Relaxed structures: P63/mmc WB2(0001) on P6/mmm ThIr5(0001)

3 cells of WB2(0001) on 1 of ThIr5(0001), with [01-10] along [11-20]; the film is strained by +1.4% and +1.4% in the plane and −0.6% along its normal. The learned potential PET-MAD placed the film on the substrate, for up to three pairs of terminations. DFT then relaxed up to 6 Å on each side of the interface, with the rest of the substrate held and the rest of the film rigid, and the same atoms of each slab alone.

The interface (24 B, 15 Ir, 3 Th and 12 W atoms), relaxed in r2SCAN+rVV10:
54
Lattice="5.281 0 0 -2.6405 4.5735 0 0 0 38.4" pbc="T T F"
Ir 2.704 1.905 6.585
Ir 0.062 2.667 6.585
Th -2.633 4.569 6.96
Ir -0.162 4.572 8.696
Ir -1.182 2.098 8.85
Ir 1.458 2.472 8.85
Ir 2.655 1.447 10.919
Ir 0.015 3.121 10.918
Th -2.618 4.563 11.201
Ir 1.364 2.239 13.122
Ir -1.277 2.284 13.066
Ir 0.108 4.55 13.228
Ir 2.742 1.627 15.296
Ir -0.033 2.934 15.292
Th -2.582 4.564 15.27
Ir 3.099 0.008 17.478
Ir 1.168 1.942 17.487
Ir -1.481 2.673 17.533
W -2.574 4.569 19.488
W 2.697 1.518 19.61
W 0.072 3.048 19.611
B 0.942 1.515 21.112
B -1.699 3.052 21.109
B 0.953 4.571 21.113
B -2.575 4.572 21.699
B 2.705 1.522 21.776
B 0.066 3.047 21.777
W 0.943 1.518 23.347
W -1.697 3.049 23.346
W 0.948 4.57 23.347
B -0.815 1.522 24.914
B 2.706 1.522 24.913
B 0.065 3.046 24.913
B 1.826 3.046 24.914
B -2.575 4.571 24.913
B -0.815 4.571 24.914
W 0.945 1.522 26.485
W -1.696 3.046 26.485
W 0.945 4.571 26.485
B 2.707 1.52 28.044
B 0.066 3.045 28.044
B -2.575 4.569 28.044
B 0.946 1.522 28.695
B -1.695 3.046 28.695
B 0.946 4.571 28.695
W 2.708 1.523 30.277
W 0.067 3.048 30.277
W -2.573 4.572 30.277
B -0.814 1.522 31.821
B 0.945 1.522 31.836
B -1.696 3.046 31.836
B 1.827 3.046 31.821
B -0.814 4.571 31.821
B 0.945 4.571 31.836

The strained slab of P63/mmc WB2(0001) alone (24 B and 12 W atoms), relaxed in r2SCAN+rVV10:
36
Lattice="5.281 0 0 -2.6405 4.5735 0 0 0 25.6" pbc="T T F"
W 0.01 0 6.672
W 2.65 1.524 6.672
W 0.009 3.049 6.672
B 3.531 0.001 8.149
B 0.89 1.525 8.149
B -1.75 3.05 8.149
B 0.01 0.001 8.785
B 2.651 1.525 8.785
B 0.01 3.05 8.785
W 0.888 1.522 10.4
W -1.752 3.046 10.4
W 0.888 4.571 10.4
B -0.871 1.523 11.975
B 2.649 1.523 11.974
B 0.009 3.048 11.974
B 1.769 3.048 11.975
B -2.632 4.572 11.974
B -0.871 4.572 11.975
W 0.889 1.523 13.545
W -1.752 3.048 13.545
W 0.889 4.572 13.545
B 2.65 1.521 15.105
B 0.01 3.046 15.105
B -2.631 4.57 15.105
B 0.889 1.523 15.756
B -1.751 3.048 15.756
B 0.889 4.572 15.756
W 0.011 0 17.338
W 2.651 1.525 17.338
W 0.011 3.049 17.338
B -0.87 1.523 18.882
B 0.888 1.523 18.897
B -1.752 3.047 18.897
B 1.77 3.048 18.882
B -0.87 4.572 18.882
B 0.888 4.572 18.897

The interface (24 B, 15 Ir, 3 Th and 12 W atoms), relaxed in r2SCAN+rVV10:
54
Lattice="5.281 0 0 -2.6405 4.5735 0 0 0 38.4" pbc="T T F"
Ir 2.689 0.002 6.579
Ir 1.291 2.237 6.579
Ir -1.341 2.328 6.58
Ir 2.642 1.521 8.669
Ir -0.001 3.05 8.669
Th -2.635 4.567 8.689
Ir 2.875 0.003 10.829
Ir 1.202 2.084 10.824
Ir -1.438 2.495 10.827
Th 0.003 0.002 12.795
Ir 2.654 1.53 13.031
Ir -0.003 3.057 13.032
Ir 2.585 0.009 15.167
Ir -1.283 2.242 15.171
Ir 1.35 2.337 15.168
Th -2.639 4.573 16.698
Ir 2.65 1.531 17.588
Ir 0.003 3.055 17.588
W 4.387 1.547 19.579
W 1.749 3.022 19.582
W -0.844 4.569 19.578
B 2.644 1.522 21.138
B 0.004 3.045 21.138
B -2.637 4.57 21.119
B -0.872 1.516 21.762
B 1.769 3.054 21.764
B -0.884 4.572 21.762
W 2.644 1.52 23.359
W 0.003 3.045 23.359
W -2.637 4.569 23.363
B -0.876 1.521 24.931
B 0.884 1.521 24.932
B -1.756 3.045 24.932
B 1.764 3.045 24.931
B -0.876 4.57 24.931
B 0.884 4.57 24.932
W 2.644 1.521 26.503
W 0.003 3.045 26.503
W -2.637 4.57 26.503
B -0.875 1.519 28.062
B 1.765 3.044 28.062
B -0.875 4.568 28.062
B 2.645 1.521 28.712
B 0.004 3.045 28.712
B -2.636 4.57 28.712
W -0.874 1.522 30.295
W 1.766 3.047 30.295
W -0.874 4.571 30.295
B 0.885 1.521 31.839
B -1.756 3.045 31.839
B 0.885 4.57 31.839
B 2.644 1.521 31.854
B 0.003 3.045 31.854
B -2.638 4.57 31.854
